Relaxed structures: TiN(001) on TaN-ended Ta2N(11−21) (ε-Fe2N structure)

The metal film is strained to fit the substrate, and the learned potential PET-MAD placed it. DFT then relaxed the substrate's upper half and the film's two nearest planes, with the rest of the film rigid.

The substrate's slab alone (24 N and 48 Ta atoms), relaxed in r2SCAN+rVV10:
72
Lattice="5.7922 7.0747 0 -8.6411 7.0747 0 0 0 27.5684" pbc="T T F"
N -0.984 2.823 5.509
N -4.52 5.732 5.5
N 2.696 5.732 5.5
N -2.408 9.898 5.509
N -8.105 6.657 6.272
N -0.888 6.657 6.272
Ta -5.987 6.898 6.319
Ta 1.23 6.898 6.319
N -6.213 9.068 6.25
N 1.003 9.068 6.25
Ta -2.623 2.221 6.433
Ta -0.627 4.531 6.443
Ta -4.047 9.295 6.433
Ta -2.051 11.605 6.443
Ta 0.334 1.699 6.528
Ta -1.09 8.774 6.528
Ta -4.964 4.109 6.603
Ta 2.252 4.109 6.603
Ta -3.001 6.407 6.634
Ta 4.216 6.407 6.634
N -4.47 7.588 7.636
N 2.747 7.588 7.636
Ta -2.651 4.19 8.512
Ta -4.075 11.264 8.512
Ta -7.961 6.535 8.568
Ta -0.744 6.535 8.568
Ta -6.012 8.873 8.577
Ta 1.205 8.873 8.577
N -4.78 3.913 8.749
N 2.437 3.913 8.749
Ta -1.609 1.317 8.951
Ta 0.323 3.675 8.95
Ta -4.964 6.033 8.95
Ta 2.253 6.033 8.95
Ta -3.033 8.392 8.951
Ta -1.102 10.75 8.95
N -1.153 4.922 9.908
N -6.454 7.276 9.928
N 0.763 7.276 9.928
N -2.577 11.997 9.908
Ta 0.675 1.395 10.906
Ta 2.633 3.751 10.879
Ta -2.673 6.091 10.891
Ta 4.543 6.091 10.891
Ta -0.75 8.47 10.906
Ta 1.209 10.826 10.879
N -2.852 8.239 11.14
N 4.365 8.239 11.14
Ta -1.585 3.309 11.243
Ta -3.009 10.384 11.243
Ta -6.898 5.657 11.28
Ta 0.319 5.657 11.28
Ta -4.96 8.012 11.299
Ta 2.257 8.012 11.299
N -6.503 9.257 12.267
N 0.714 9.257 12.267
Ta -1.211 1.037 13.228
Ta 0.632 3.441 13.152
Ta -4.637 5.772 13.17
Ta 2.58 5.772 13.17
Ta -2.635 8.112 13.228
Ta -0.792 10.515 13.152
Ta -3.519 3.02 13.405
Ta -1.685 5.314 13.442
Ta -7.032 7.608 13.445
Ta 0.184 7.608 13.445
Ta -4.943 10.094 13.405
Ta -3.109 12.389 13.442
N -1.446 3.152 13.603
N 0.453 5.519 13.585
N -2.87 10.227 13.603
N -0.971 12.593 13.585

The strained film alone (48 N and 48 Ti atoms), relaxed in r2SCAN+rVV10:
96
Lattice="5.7922 7.0747 0 -8.6411 7.0747 0 0 0 27.5684" pbc="T T F"
N 0.815 1.587 15.789
N -1.345 3.356 15.789
N 2.746 3.946 15.789
N -3.506 5.125 15.789
N 0.585 5.714 15.789
N 4.676 6.304 15.789
N -5.666 6.893 15.789
N -1.575 7.483 15.789
N 2.516 8.072 15.789
N -3.735 9.252 15.789
N 0.356 9.841 15.789
N -1.804 11.61 15.789
Ti -1.23 1.293 15.952
Ti -3.391 3.061 15.952
Ti 0.7 3.651 15.952
Ti -5.551 4.83 15.952
Ti -1.46 5.419 15.952
Ti 2.631 6.009 15.952
Ti -7.711 6.599 15.952
Ti -3.62 7.188 15.952
Ti 0.471 7.778 15.952
Ti -5.78 8.957 15.952
Ti -1.689 9.546 15.952
Ti -3.85 11.315 15.952
N -1.23 1.293 17.966
Ti 0.815 1.588 17.971
N -3.391 3.062 17.966
Ti -1.345 3.357 17.971
N 0.7 3.651 17.966
Ti 2.746 3.946 17.971
N -5.551 4.83 17.966
Ti -3.505 5.125 17.971
N -1.46 5.42 17.966
Ti 0.586 5.715 17.971
N 2.631 6.009 17.966
Ti 4.677 6.304 17.971
N -7.711 6.599 17.966
Ti -5.666 6.894 17.971
N -3.62 7.189 17.966
Ti -1.575 7.483 17.971
N 0.471 7.778 17.966
Ti 2.516 8.073 17.971
N -5.781 8.957 17.966
Ti -3.735 9.252 17.971
N -1.69 9.547 17.966
Ti 0.356 9.842 17.971
N -3.85 11.316 17.966
Ti -1.804 11.61 17.971
Ti -1.231 1.292 20.11
N 0.815 1.587 20.11
Ti -3.391 3.061 20.11
N -1.346 3.356 20.11
Ti 0.7 3.65 20.11
N 2.745 3.945 20.11
Ti -5.551 4.83 20.11
N -3.506 5.124 20.11
Ti -1.46 5.419 20.11
N 0.585 5.714 20.11
Ti 2.631 6.009 20.11
N 4.676 6.303 20.11
Ti -7.712 6.598 20.11
N -5.666 6.893 20.11
Ti -3.621 7.188 20.11
N -1.575 7.483 20.11
Ti 0.47 7.777 20.11
N 2.516 8.072 20.11
Ti -5.781 8.956 20.11
N -3.736 9.251 20.11
Ti -1.69 9.546 20.11
N 0.356 9.841 20.11
Ti -3.85 11.315 20.11
N -1.805 11.61 20.11
N -1.231 1.292 22.223
Ti 0.815 1.587 22.223
N -3.391 3.061 22.223
Ti -1.346 3.356 22.223
N 0.7 3.65 22.223
Ti 2.745 3.945 22.223
N -5.551 4.83 22.223
Ti -3.506 5.124 22.223
N -1.46 5.419 22.223
Ti 0.585 5.714 22.223
N 2.631 6.009 22.223
Ti 4.676 6.303 22.223
N -7.712 6.598 22.223
Ti -5.666 6.893 22.223
N -3.621 7.188 22.223
Ti -1.575 7.483 22.223
N 0.47 7.777 22.223
Ti 2.516 8.072 22.223
N -5.781 8.956 22.223
Ti -3.736 9.251 22.223
N -1.69 9.546 22.223
Ti 0.355 9.841 22.223
N -3.85 11.315 22.223
Ti -1.805 11.61 22.223
